Relaxed surfaces of BF6P (P213)

Miller indices refer to the conventional cell with roughly a = 7.8 Å. A slab's termination, or an adsorbate's site, needn't be the most stable one. Unless it was free, the lattice is the bulk crystal's, which may come from another functional.

A (210) slab (12 B, 72 F and 12 P atoms), relaxed in r2SCAN+rVV10 with the first 56 atoms held:
96
Lattice="7.9091 0 0 0 17.6852 0 0 0 27.3339" pbc="T T F"
F 3.699 3.705 11.186
F 0.273 12.588 11.169
B 0.788 13.796 11.187
P 1.266 0.07 11.332
F 7.636 3.536 11.274
F 4.21 12.416 11.252
B 3.166 9.554 11.546
F 1.904 1.449 11.772
P 2.688 4.739 11.828
F 7.68 6.451 11.85
F 2.095 10.282 11.758
F 3.725 5.928 11.947
F 0.231 14.736 11.916
F 4.186 15.329 11.881
F 6.049 2.098 12.039
P 6.643 7.64 11.968
F 5.858 10.93 12.025
B 7.121 2.826 12.251
F 3.681 8.844 12.523
P 5.221 12.31 12.465
F 0.256 17.648 12.545
F 7.653 8.675 12.611
B 4.743 16.269 12.609
F 4.228 17.477 12.628
F 6.005 7.165 13.336
F 5.814 16.001 13.319
F 7.678 2.845 13.44
F 4.184 11.691 13.487
F 0.229 11.299 13.847
F 3.723 2.461 13.894
F 1.86 6.989 14.015
F 2.051 15.826 13.998
F 0.273 5.514 14.706
B 0.788 6.722 14.725
F 3.699 14.316 14.723
F 4.21 5.342 14.789
F 7.636 14.147 14.811
P 1.266 10.681 14.869
B 3.166 2.479 15.083
F 2.095 3.208 15.295
F 1.904 12.06 15.309
F 4.186 8.255 15.418
P 2.688 15.351 15.366
F 7.68 17.063 15.387
P 6.643 0.566 15.505
F 0.231 7.662 15.453
F 3.725 16.539 15.484
F 5.858 3.856 15.562
F 6.049 12.709 15.576
B 7.121 13.437 15.788
P 5.221 5.236 16.002
F 7.653 1.6 16.148
F 3.681 1.77 16.06
B 4.743 9.195 16.146
F 0.256 10.574 16.082
F 4.228 10.403 16.165
F 2.096 14.97 7.334
F 5.065 0.294 7.865
F 1.95 17.125 8.043
B 2.519 15.943 8.106
F 7.462 13.422 8.208
F 4.468 4.189 8.279
P 6.536 14.677 8.417
F 4.193 6.395 8.763
B 4.829 5.264 8.944
F 3.527 15.744 8.922
F 7.655 15.627 9.024
P 5.257 1.04 9.247
F 3.732 1.166 9.614
F 5.85 5.212 9.77
F 5.927 14.234 9.799
F 5.549 17.423 10.107
F 0.251 0.687 10.291
F 3.702 9.507 10.35
F 2.04 5.209 10.47
F 1.845 14.07 10.46
F 5.995 0.097 16.864
F 5.8 8.92 16.874
F 4.206 4.619 17.043
F 7.656 13.484 16.983
F 1.594 5.568 17.227
F 1.972 8.757 17.535
F 1.895 0.094 17.563
F 7.687 4.14 17.72
P 1.302 4.266 18.087
F 3.701 7.364 18.31
B 0.875 0.042 18.39
F 7.482 7.247 18.412
F 0.239 16.596 18.571
P 2.582 8.314 18.916
F 0.514 1.116 19.055
F 3.507 9.568 19.125
B 6.473 7.048 19.228
F 5.905 5.866 19.291
F 1.11 5.012 19.469
F 6.051 8.021 20

A (111) slab (12 B, 72 F and 12 P atoms), relaxed in r2SCAN+rVV10 with the first 32 atoms held:
96
Lattice="11.1851 0 0 5.5926 9.6866 0 0 0 26.3308" pbc="T T F"
P 11.185 6.458 11.386
F 11.204 5.101 12.2
F 10.001 7.12 12.2
F 12.351 7.152 12.2
F 3.153 0.113 12.481
F 4.305 2.073 12.53
F 7.237 2.691 12.53
F 9.511 2.674 12.481
F 5.236 4.922 12.53
F 4.114 6.9 12.481
F 12.473 2.507 12.76
F 7.12 7.318 12.76
F 13.963 9.549 12.76
B 3.911 0.971 13.124
B 8.389 2.902 13.124
B 4.478 5.814 13.124
P 12.191 2.648 14.31
P 7.383 7.491 14.31
P 13.981 9.234 14.31
F 4.275 0.727 14.362
F 8.418 3.339 14.362
F 4.084 5.621 14.362
F 7.223 0.546 14.694
F 9.573 0.535 14.663
F 1.269 1.129 14.663
F 2.453 3.158 14.694
F 7.101 5.983 14.694
F 5.935 8.023 14.663
F 10.063 5.776 14.944
F 12.337 5.827 14.944
B 11.185 6.458 14.945
F 11.156 7.77 14.944
P 0 0 6.307
F 11.505 1.325 7.099
F 6.58 8.747 7.099
F 15.47 9.301 7.099
F 9.751 4.072 7.512
F 13.969 6.408 7.512
F 9.836 8.893 7.512
F 2.864 0.75 8.445
F 9.104 2.105 8.445
F 4.81 6.831 8.445
B 9.621 3.31 8.571
B 14.693 6.677 8.571
B 9.241 9.387 8.571
F 12.832 3.978 9.323
F 8.214 6.271 9.323
F 12.509 9.124 9.323
F 5.577 1.376 9.414
F 7.206 4.142 9.414
F 3.996 4.169 9.414
F 10.017 3.736 9.747
F 14.126 6.807 9.747
F 9.412 8.83 9.747
B 0 0 10.203
P 6.804 0.739 10.204
F 11.482 1.279 10.2
P 2.831 3.424 10.204
P 7.143 5.523 10.204
F 6.552 8.79 10.2
F 15.522 9.304 10.2
F 5.944 0.1 11.371
F 2.707 4.489 11.371
F 8.127 5.097 11.371
P 5.593 3.229 16.066
F 6.65 2.375 16.876
F 4.324 2.74 16.876
F 5.804 4.572 16.876
F 10.917 1.738 17.006
F 15.406 8.586 17.006
F 7.232 9.049 17.006
F 9.466 3.477 17.25
F 12.655 4.09 17.278
F 8.399 6.368 17.278
F 14.626 6.459 17.25
F 12.501 8.915 17.278
F 9.463 9.436 17.25
B 2.627 0.01 17.583
B 9.863 2.27 17.583
B 4.287 7.407 17.583
F 2.362 0.945 18.467
F 9.186 1.574 18.467
F 5.229 7.168 18.467
P 12.984 4.046 18.819
P 8.197 6.106 18.819
P 12.375 9.222 18.819
F 12.549 5.516 19.162
F 9.687 5.748 19.162
F 11.319 8.11 19.162
F 11.632 3.336 19.266
F 8.258 7.632 19.266
F 13.665 8.405 19.266
F 4.785 2.194 19.913
F 6.893 3.046 19.913
B 5.593 3.229 19.903
F 5.101 4.446 19.913

A (211) slab (16 B, 96 F and 16 P atoms), relaxed in r2SCAN+rVV10 with the first 57 atoms held:
128
Lattice="11.1851 0 0 0 13.6989 0 0 0 27.5001" pbc="T T F"
F 9.897 9.915 11.312
F 7.101 3.747 11.427
B 9.504 8.678 11.505
F 1.645 10.498 11.518
F 3.918 10.498 11.467
F 1.152 3.517 11.611
F 10.063 3.468 11.594
P 7.383 5.297 11.568
P 5.593 0.731 11.696
F 6.881 10.247 11.674
B 0 4.111 11.822
F 5.611 12.88 12.011
F 5.935 5.681 12.078
P 2.796 6.94 12.149
B 2.796 10.498 12.149
F 11.156 5.349 12.259
F 10.828 12.601 12.262
F 9.868 8.035 12.591
F 4.408 1.084 12.684
F 6.758 1.115 12.695
F 1.631 7.753 12.844
F 3.981 7.753 12.811
F 9.706 0.783 12.876
F 6.862 8.313 13.009
B 10.07 13.244 13.12
P 6.598 9.864 13.183
F 1.527 1.084 13.278
F 2.826 10.498 13.462
F 8.046 10.216 13.714
F 3.153 3.517 13.842
F 8.37 3.187 14.021
F 9.677 12.649 14.222
F 4.305 5.349 14.541
B 3.911 4.111 14.734
F 7.237 5.931 14.747
F 9.511 5.931 14.696
F 1.508 12.88 14.656
P 1.79 0.731 14.797
F 4.471 12.601 14.823
F 6.744 12.649 14.84
F 1.288 5.681 14.903
P 0 9.864 14.925
B 5.593 13.244 15.051
F 0.019 8.313 15.24
F 0.343 1.115 15.307
P 8.389 2.373 15.378
B 8.389 5.932 15.378
F 5.563 0.783 15.488
F 5.236 8.035 15.491
F 4.275 3.468 15.82
F 1.165 10.247 15.924
F 10.001 10.216 15.913
F 9.573 3.187 16.04
F 7.223 3.187 16.073
F 4.114 9.915 16.104
F 1.269 3.747 16.238
B 4.478 8.678 16.349
F 0.816 9.237 7.213
F 3.231 11.882 7.439
F 7.585 1.72 7.813
F 4.33 0.117 7.925
F 9.85 1.617 7.995
P 10.431 5.112 8.126
F 9.678 6.485 8.153
F 4.431 7.838 8.335
B 3.729 12.722 8.319
F 8.912 12.768 8.519
F 1.409 0.206 8.568
B 8.656 1.628 8.56
F 9.256 4.234 8.725
P 1.272 9.607 8.672
F 4.262 3.1 8.83
F 5.295 9.873 8.866
F 0.344 10.867 8.858
F 1.185 2.524 8.988
B 5.081 8.612 9.17
F 6.67 12.442 9.175
F 0.343 8.565 9.424
P 8.075 11.764 9.42
F 3.125 4.943 9.53
F 0.035 5.293 9.488
F 3.64 12.442 9.603
P 1.026 1.159 9.776
B 3.838 3.87 9.8
F 8.553 1.564 9.867
F 7.139 5.659 10.05
F 5.545 8.123 10.297
F 2.455 1.182 10.445
F 8.748 8.082 10.61
F 2.771 7.75 10.784
F 8.376 12.467 10.8
F 4.138 3.589 11.048
P 1.023 5.294 16.414
F 7.804 8.681 16.575
F 8.425 5.886 16.693
F 7.44 11.004 16.8
F 2.467 5.653 16.932
F 4.035 8.063 17.419
F 10.802 12.808 17.398
F 2.542 12.326 17.518
F 7.353 0.54 17.732
P 7.757 9.773 17.718
F 4.897 12.245 17.751
F 3.898 1.379 17.927
F 10.286 7.951 18.096
F 1.367 8.063 18.129
F 6.249 9.482 18.143
P 5.469 5.299 18.247
F 0.859 0.818 18.251
B 0.201 8.626 18.34
B 0.297 13.332 18.39
P 3.618 11.654 18.47
F 2.705 3.208 18.578
F 5.536 3.76 18.646
F 10.768 3.511 18.714
F 8.497 3.481 18.77
F 0.136 9.852 18.801
B 3.455 2.173 18.878
B 9.633 4.121 18.964
F 4.309 5.688 19.232
F 6.661 5.784 19.156
P 7.513 0.449 19.293
F 9.091 0.602 19.332
F 9.63 5.341 19.438
F 7.478 12.573 19.404
F 0.422 12.687 19.526
F 3.542 12.719 19.626
F 3.741 1.913 20.132

A (302) slab (20 B, 120 F and 20 P atoms), relaxed in r2SCAN+rVV10 with the first 62 atoms held:
160
Lattice="7.9091 0 0 0 28.5166 0 0 0 25.3284" pbc="T T F"
F 1.904 0.757 10.519
F 2.095 14.999 10.512
F 0.231 7.977 10.633
F 3.725 22.281 10.643
B 3.166 14.262 10.689
P 1.266 27.858 10.822
F 0.273 5.742 11.05
F 3.699 19.974 11.085
P 2.688 21.19 11.13
F 4.21 5.634 11.207
F 5.814 9.772 11.223
F 7.636 19.87 11.245
F 6.005 24.044 11.235
F 7.678 2.796 11.275
F 4.184 17.081 11.314
F 0.229 16.919 11.821
F 3.723 2.688 11.86
F 2.051 9.957 11.9
F 3.681 14.131 11.89
F 1.86 24.228 11.911
F 0.256 28.367 11.928
P 6.643 12.81 12.005
F 7.653 14.027 12.05
F 4.228 28.259 12.085
P 5.221 6.143 12.313
B 7.121 19.739 12.446
F 7.68 11.719 12.492
F 4.186 26.024 12.502
F 5.858 4.727 12.615
F 6.049 19.001 12.623
F 2.095 4.032 12.705
F 1.904 18.306 12.713
B 0.788 24.348 12.661
B 4.743 27.201 12.668
F 3.725 11.313 12.836
F 0.231 25.525 12.826
B 3.166 3.294 12.883
P 1.266 16.89 13.015
F 0.273 23.29 13.243
F 3.699 9.006 13.279
P 2.688 10.222 13.323
F 7.636 8.902 13.439
F 6.005 13.076 13.428
F 4.21 23.183 13.401
F 5.814 27.321 13.417
F 4.184 6.113 13.507
F 7.678 20.345 13.469
F 0.229 5.952 14.014
F 3.681 3.163 14.083
F 1.86 13.261 14.105
F 0.256 17.399 14.121
F 3.723 20.237 14.053
F 2.051 27.505 14.093
P 6.643 1.842 14.199
F 7.653 3.059 14.243
F 4.228 17.291 14.279
P 5.221 23.692 14.507
B 7.121 8.771 14.639
F 7.68 0.751 14.686
F 4.186 15.056 14.696
F 6.049 8.033 14.817
F 5.858 22.276 14.809
F 6.971 7.235 6.938
F 6.473 4.931 7.037
F 6.552 21.304 7.198
F 0.391 11.184 7.374
F 2.77 4.262 7.519
P 5.863 6.287 7.534
F 6.048 14.679 7.579
F 5.131 19.562 7.571
F 5.395 26.369 7.619
F 3.935 22.827 7.842
B 5.838 20.575 8.019
F 5.914 12.505 8.235
F 3.177 2.059 8.273
B 6.513 13.671 8.279
F 0.082 19.069 8.427
F 1.845 23.531 8.391
F 6.888 9.687 8.548
P 0.514 10.1 8.511
B 3.147 23.666 8.482
P 5.148 27.641 8.519
F 3.574 27.547 8.571
F 0.14 16.82 8.735
P 2.973 3.497 8.881
F 7.402 2.661 9.023
F 6.455 6.234 9.012
F 7.595 13.822 9.01
F 4.233 16.775 8.973
B 0.654 18.006 8.957
F 4.515 3.84 9.051
F 3.654 24.667 9.161
F 1.487 6.599 9.326
F 5.803 20.868 9.302
F 0.243 27.89 9.612
F 0.468 11.087 9.734
F 3.722 13.657 9.665
F 1.739 18.134 9.679
F 2.036 20.953 9.715
F 4.254 10.645 9.809
P 6.711 23.806 9.84
F 4.571 8.395 9.91
F 7.681 25.052 9.921
F 5.426 26.935 9.91
P 5.225 17.143 10.134
B 7.02 2.336 10.236
B 0.651 6.767 10.325
B 4.891 9.612 10.303
F 5.988 1.544 10.417
F 5.795 15.678 10.357
F 7.75 22.738 10.367
F 2.033 21.489 14.911
F 3.796 0.294 14.962
F 1.841 7.355 14.972
B 0.937 13.421 15.025
B 4.606 16.266 15.003
B 3.066 20.697 15.092
P 1.271 5.89 15.194
F 0.616 14.637 15.419
F 1.471 24.614 15.418
F 3.727 26.497 15.408
F 0.299 12.388 15.519
P 2.756 27.743 15.489
F 5.991 2.08 15.614
F 5.694 4.899 15.649
F 4.423 11.946 15.594
F 7.677 9.375 15.663
F 4.198 23.659 15.716
F 1.848 2.165 16.027
F 5.442 16.434 16.002
F 7.608 26.882 16.167
F 3.641 9.211 16.319
F 2.5 16.799 16.316
F 0.56 19.192 16.278
F 3.447 20.372 16.306
B 4.608 5.027 16.371
F 0.279 6.258 16.355
P 6.927 19.536 16.448
F 4.095 6.213 16.594
P 4.468 12.932 16.818
F 2.933 13.346 16.78
P 1.194 23.908 16.81
F 7.529 24.002 16.757
B 7.101 27.883 16.847
F 4.037 3.964 16.901
F 5.799 28.018 16.938
B 2.559 9.362 17.05
F 1.959 10.528 17.094
F 7.132 20.974 17.056
B 1.883 2.458 17.31
F 7.89 0.205 17.486
F 2.094 8.354 17.75
F 1.441 25.18 17.71
F 1.177 3.471 17.757
P 1.908 16.746 17.794
F 6.724 18.771 17.809
F 4.345 11.849 17.955
F 2.598 1.728 18.13
F 2.518 18.101 18.292
F 3.016 15.797 18.39

A (201) slab (12 B, 72 F and 12 P atoms), relaxed in r2SCAN+rVV10 with the first 40 atoms held:
96
Lattice="7.9091 0 0 0 17.6852 0 0 0 25.6835" pbc="T T F"
F 2.051 10.737 10.508
P 1.266 0.07 10.755
F 7.678 3.554 10.776
F 7.68 12.56 10.877
F 3.725 12.2 11.269
F 3.723 3.52 11.37
P 5.221 7.004 11.391
F 6.005 14.022 11.638
F 0.256 0.712 11.789
F 5.858 5.637 11.867
P 2.688 11.177 11.888
F 4.228 0.625 11.959
F 2.095 4.958 12.042
F 3.699 9.965 11.994
F 7.636 9.881 12.166
B 3.166 4.248 12.31
F 1.86 14.289 12.287
F 4.184 7.123 12.58
F 4.186 16.144 12.65
B 4.743 17.333 12.668
B 0.788 14.501 13.015
F 0.231 15.69 13.034
F 0.229 7.025 13.103
B 7.121 9.9 13.373
F 5.814 17.544 13.397
F 3.681 4.267 13.518
F 6.049 9.19 13.641
F 7.653 4.184 13.689
F 0.273 13.523 13.724
P 6.643 2.971 13.796
F 1.904 8.511 13.817
F 4.21 13.436 13.894
F 2.051 0.126 14.045
P 1.266 7.144 14.292
F 7.678 10.628 14.313
F 7.68 1.949 14.414
F 3.725 1.589 14.806
F 3.723 10.594 14.907
P 5.221 14.078 14.928
F 6.005 3.411 15.175
F 3.081 5.182 7.258
F 3.597 16.606 7.422
F 2.758 2.85 7.493
P 4.652 0.094 7.646
F 6.568 10.547 7.929
F 5.835 16.869 8.128
F 3.634 13.675 8.239
P 3.02 4.108 8.408
F 5.422 8.634 8.396
F 7.735 3.571 8.501
F 4.581 3.902 8.564
B 5.92 9.789 8.779
F 4.124 0.528 9.062
B 3.247 14.584 9.1
F 1.977 14.88 9.227
F 0.206 8.678 9.462
F 6.552 1.967 9.595
B 7.329 3.027 9.626
F 7.226 14.562 9.7
F 0.195 17.167 9.774
F 1.533 1.419 9.943
F 4.136 15.183 9.867
F 5.714 10.205 10.009
F 0.186 6.485 10.052
B 0.738 7.673 10.128
F 4.227 6.38 10.334
P 6.433 13.337 10.276
F 1.821 7.862 10.839
F 5.776 6.287 14.844
F 0.273 7.768 15.349
P 2.479 0.811 15.407
B 4.692 6.475 15.555
F 4.141 7.663 15.631
F 1.76 3.943 15.675
F 5.487 12.73 15.74
F 0.181 16.65 15.816
F 4.149 14.666 15.909
F 3.271 17.271 15.983
B 3.374 11.121 16.058
F 2.597 12.181 16.089
F 4.16 5.47 16.221
F 5.931 16.954 16.456
F 0.169 13.62 16.621
B 7.201 17.249 16.583
B 1.966 4.36 16.905
F 0.626 10.246 17.119
F 3.781 10.577 17.183
F 1.467 5.515 17.287
P 6.974 10.04 17.275
F 7.589 0.473 17.445
F 1.88 14.964 17.556
F 2.614 3.601 17.755
P 0.697 14.054 18.037
F 6.713 11.299 18.19
F 7.551 15.227 18.262
F 7.035 8.966 18.425

A (110) slab (8 B, 48 F and 8 P atoms), relaxed in r2SCAN+rVV10 with the first 22 atoms held:
64
Lattice="7.9091 0 0 0 11.1851 0 0 0 25.0455" pbc="T T F"
F 6.005 11.166 10.782
P 1.266 3.802 11.125
F 1.904 5.25 11.106
B 7.121 6.707 11.125
F 6.049 5.949 11.154
F 1.86 0.03 11.481
B 0.788 0 12.239
F 7.678 7.101 12.247
F 0.256 4.084 12.309
F 4.186 1.674 12.413
F 4.228 3.948 12.442
F 0.231 1.122 12.633
F 0.273 10.034 12.603
F 4.21 9.897 12.737
B 4.743 2.796 12.806
F 3.723 6.881 12.799
F 5.814 2.767 13.564
B 3.166 7.274 13.921
F 2.095 8.032 13.891
F 5.858 8.732 13.94
P 5.221 10.179 13.921
F 2.051 2.815 14.264
F 3.999 6.122 6.822
F 4.051 8.401 6.858
F 2.908 0.514 7.235
B 4.472 7.246 7.316
F 4.719 2.848 7.797
F 1.9 2.312 8.199
F 5.429 7.202 8.216
B 2.714 1.282 8.278
P 5.301 3.928 8.806
F 1.883 9.495 9.047
F 2.747 7.298 9.137
P 6.37 11.084 9.249
F 3.919 4.452 9.338
F 6.891 9.603 9.262
F 7.79 0.6 9.39
F 3.313 1.015 9.419
F 0.242 4.055 9.949
F 5.584 2.914 9.997
F 7.656 7.051 9.976
F 4.006 9.094 10
P 2.532 8.535 10.113
P 6.487 5.447 14.932
F 0.051 4.887 15.045
F 1.629 11.067 15.049
F 3.701 6.93 15.069
F 4.196 9.926 15.097
F 7.267 1.781 15.627
F 3.836 2.196 15.655
F 7.873 9.529 15.707
P 2.416 2.897 15.796
F 2.936 4.379 15.783
F 6.702 6.684 15.909
F 5.837 4.487 15.998
P 1.346 10.053 16.239
F 5.854 0.484 16.847
B 6.669 1.514 16.767
F 1.474 6.779 16.83
F 0.765 11.133 17.249
B 0.518 6.735 17.73
F 6.862 2.282 17.811
F 0.097 5.581 18.187
F 0.044 7.86 18.224

A (311) slab (20 B, 120 F and 20 P atoms), relaxed in r2SCAN+rVV10 with the first 63 atoms held:
160
Lattice="11.1851 0 0 5.5926 18.5484 0 0 0 26.4412" pbc="T T F"
F 4.408 13.059 11.149
F 2.826 8.704 11.169
F 6.758 13.087 11.165
B 3.911 2.193 11.31
F 4.305 3.446 11.336
B 10.07 11.467 11.31
F 9.706 12.729 11.285
F 8.046 8.383 11.369
F 5.935 17.691 11.353
F 11.156 17.333 11.473
P 8.389 0.37 11.642
F 7.237 3.983 11.64
F 9.511 3.992 11.589
F 1.288 3.71 11.75
F 12.712 12.955 11.734
F 4.275 1.371 12.267
B 8.389 3.874 12.261
F 9.677 10.69 12.292
F 9.573 1.056 12.435
F 7.223 1.05 12.467
F 11.204 6.243 12.54
P 11.185 7.825 12.499
F 1.269 1.573 12.727
F 5.236 5.925 12.738
F 14.338 15.253 12.713
F 12.693 10.841 12.76
F 8.37 14.897 12.832
F 4.471 10.538 12.876
F 6.744 10.582 12.901
P 1.006 3.069 13.168
B 5.593 11.131 13.212
P 12.976 12.343 13.168
F 10.001 8 13.533
F 12.351 8.028 13.55
F 8.418 3.645 13.553
B 4.478 6.409 13.695
F 4.114 7.67 13.67
F 11.528 12.632 13.737
B 15.096 15.683 13.695
F 15.49 16.935 13.72
F 2.453 3.324 13.753
F 5.563 12.274 13.858
P 8.389 13.86 14.026
F 7.237 17.473 14.025
F 9.511 17.482 13.974
F 7.12 7.897 14.118
F 12.473 17.199 14.134
B 8.389 17.364 14.646
F 4.084 5.631 14.677
F 15.46 14.861 14.652
F 9.573 14.546 14.82
F 5.611 1.185 14.924
P 5.593 2.766 14.884
F 7.223 14.54 14.852
F 10.828 0.866 15.123
F 7.101 5.783 15.144
F 8.746 10.194 15.098
F 12.454 15.063 15.112
F 13.963 9.839 15.217
F 10.063 5.479 15.26
F 12.337 5.524 15.286
P 7.383 7.285 15.553
P 12.191 16.559 15.553
F 6.521 3.38 7.089
F 11.846 16.805 7.07
F 12.347 12.389 7.172
F 10.095 14.501 7.278
F 4.733 0.028 7.427
P 11.876 18.325 7.469
F 4.838 15.502 7.644
F 9.347 5.949 7.811
F 8.355 15.86 7.816
B 8.994 14.722 7.961
F 9.919 1.977 8.122
F 13.465 14.258 8.089
F 12.422 6.183 8.183
F 14.599 17.177 8.241
P 6.773 3.665 8.615
F 9.833 8.034 8.583
P 12.523 13.075 8.572
B 15.333 16.129 8.562
F 8.51 13.783 8.741
F 5.61 4.705 8.818
F 3.448 6.725 8.815
B 9.75 6.74 8.778
F 11.136 3.717 8.933
B 10.74 2.468 9.02
P 2.407 5.548 9.035
F 6.27 17.577 9.026
F 11.973 18.088 9.043
F 13.679 12.133 9.103
F 5.981 2.401 9.166
F 12.772 9.008 9.286
F 7.112 9.129 9.333
F 3.81 9.492 9.274
F 7.271 6.822 9.787
F 15.356 15.724 9.814
F 10.071 6.234 9.949
B 2.743 9.063 9.906
F 10.227 15.938 9.93
F 11.191 1.705 9.99
F 5.624 11.323 10.126
P 5.593 12.898 10.114
F 3.172 1.765 10.312
F 10.809 10.975 10.343
F 8.369 1.408 10.44
F 1.909 6.035 10.444
F 7.036 15.826 10.421
P 7.118 17.4 10.361
P 6.751 8.146 10.504
F 12.416 15.702 10.5
B 11.279 16.342 10.625
F 11.018 10.136 15.185
B 9.885 10.738 15.46
B 11.185 5.974 15.729
B 9.887 1.493 15.795
F 9.882 2.803 15.847
F 6.878 2.972 15.787
F 8.424 17.108 15.935
F 4.54 2.973 16.042
F 5.943 7.582 16.133
F 9.886 11.879 16.109
F 13.616 16.808 16.165
F 8.941 0.81 16.394
F 1.685 2.706 16.401
F 3.962 12.46 16.391
F 12.875 12.475 16.375
P 2.872 8.867 16.452
F 6.916 12.19 16.523
F 11.159 6.936 16.624
B 14.013 13.031 16.724
F 4.13 9.549 17.123
F 12.971 9.57 17.354
F 14.013 14.144 17.42
P 5.533 16.455 17.421
F 3.526 0.676 17.564
F 3.135 5.275 17.55
F 7.065 10.086 17.582
F 10.852 14.625 17.634
F 8.579 14.734 17.625
F 5.699 14.908 17.678
F 5.771 0.382 17.79
F 11.569 4.074 17.823
F 8.415 4.607 17.792
F 6.101 5.069 17.751
P 1.353 2.827 17.929
B 9.74 15.275 17.889
F 11.408 1.709 17.956
P 6.685 11.575 17.954
B 4.588 0.552 18.333
F 9.804 16.47 18.444
F 15.539 16.701 18.434
F 6.699 16.943 18.366
P 7.12 4.127 18.537
B 3.784 5.682 18.619
F 8.078 11.972 18.575
F 4.117 6.944 18.749
F 4.465 0.655 19.633
F 4.032 4.83 19.59
F 7.264 5.044 19.805

A (221) slab (16 B, 96 F and 16 P atoms), relaxed in r2SCAN+rVV10 with the first 51 atoms held:
128
Lattice="11.1851 0 0 5.5926 16.7777 0 0 0 25.7114" pbc="T T F"
B 5.593 13.421 10.797
F 4.114 3.855 10.943
F 4.471 12.765 10.982
F 6.744 12.814 10.968
F 7.12 4.333 11.097
F 14.011 10.261 11.085
F 11.204 2.048 11.162
P 6.598 9.582 11.223
F 5.236 1.965 11.527
F 8.046 10.178 11.454
F 9.868 7.747 11.796
B 4.478 2.985 11.857
F 6.862 8.216 11.976
P 2.796 6.598 12.067
F 3.981 7.645 12.138
F 12.83 16.596 12.135
F 15.103 16.566 12.093
F 12.816 7.664 12.165
F 9.897 16.001 12.303
F 6.881 16.481 12.406
P 7.383 4.922 12.542
B 8.389 0.183 12.649
P 11.185 10.588 12.646
F 5.935 5.53 12.736
F 8.746 14.102 12.79
F 4.084 3.136 13.1
F 11.156 5.363 13.076
F 13.963 13.936 13.126
F 10.001 11.447 13.249
F 12.351 11.478 13.24
B 9.504 15.102 13.175
F 7.101 3.575 13.321
B 11.185 4.1 13.433
F 10.063 3.444 13.619
F 12.337 3.493 13.605
F 4.114 11.311 13.579
F 8.418 0.94 13.721
F 7.12 11.79 13.733
F 11.204 9.504 13.798
P 1.006 0.262 13.86
F 2.453 0.857 14.09
F 5.236 9.422 14.164
F 9.868 15.204 14.432
B 4.478 10.442 14.493
F 6.862 15.673 14.613
F 9.511 7.246 14.729
P 13.981 14.055 14.704
F 7.237 7.275 14.771
F 12.816 15.121 14.801
F 15.166 15.102 14.774
F 4.305 6.681 14.939
F 6.832 12.81 6.345
F 2.739 1.481 6.643
F 5.013 1.479 6.8
F 10.572 0.209 6.859
B 3.833 1.782 7.299
P 6.113 11.759 7.258
F 8.077 1.334 7.931
F 15.063 15.297 7.913
F 10.447 11.637 8.025
B 15.73 16.431 7.962
F 7.377 11.325 8.108
F 9.132 13.492 8.051
F 5.534 12.788 8.318
F 7.145 15.602 8.27
F 3.763 2.457 8.426
F 9.37 16.365 8.501
B 9.715 12.497 8.691
F 3.756 10.425 9.02
F 10.363 0.22 9.128
P 7.1 1.822 9.082
F 12.814 9.652 9.248
F 11.571 14.32 9.168
F 6.438 0.423 9.359
P 8.18 15.874 9.434
F 2.074 0.54 9.811
F 6.838 9.035 9.761
B 13.912 10.123 9.785
F 12.863 12.51 9.919
P 11.215 3.105 9.994
F 9.56 12.371 9.988
F 11.023 6.774 10.089
F 8.755 6.641 10.154
F 8.169 1.767 10.254
P 12.677 14.047 10.27
F 12.447 3.935 10.519
F 2.786 6.46 10.497
F 5.56 14.698 10.489
F 10.093 4.045 10.615
B 9.887 7.05 10.682
F 11.679 13.834 11.473
F 8.392 9.178 14.297
B 8.378 7.901 14.597
F 13.435 8.558 15.064
P 7.433 12.387 15.161
F 12.473 6.415 15.28
P 5.687 1.263 15.396
F 6.025 13.084 15.363
F 4.105 10.614 15.739
F 11.127 12.797 15.743
F 5.749 2.767 15.85
F 7.95 4.762 15.771
F 3.636 4.74 15.918
B 4.431 5.789 15.893
F 7.095 11.09 15.992
P 12.563 7.752 16.103
B 11.193 11.551 16.153
F 6.865 0.745 16.32
F 9.422 2.237 16.294
F 1.281 3.09 16.271
F 10.092 10.86 16.343
F 4.506 0.827 16.365
F 12.361 11.004 16.396
F 10.14 5.039 16.6
F 5.359 5.923 16.812
F 9.951 0.139 16.988
F 1.761 0.293 17.041
F 2.578 7.31 17.045
F 8.53 15.123 17.092
B 9.386 1.301 17.221
P 8.665 4.967 17.159
F 8.437 6.523 17.287
B 8.235 16.282 17.627
P 1.724 3.171 17.776
F 12.596 4.697 18.01
F 8.795 1.532 18.367
F 11.555 2.606 18.386
F 8.758 16.64 18.773
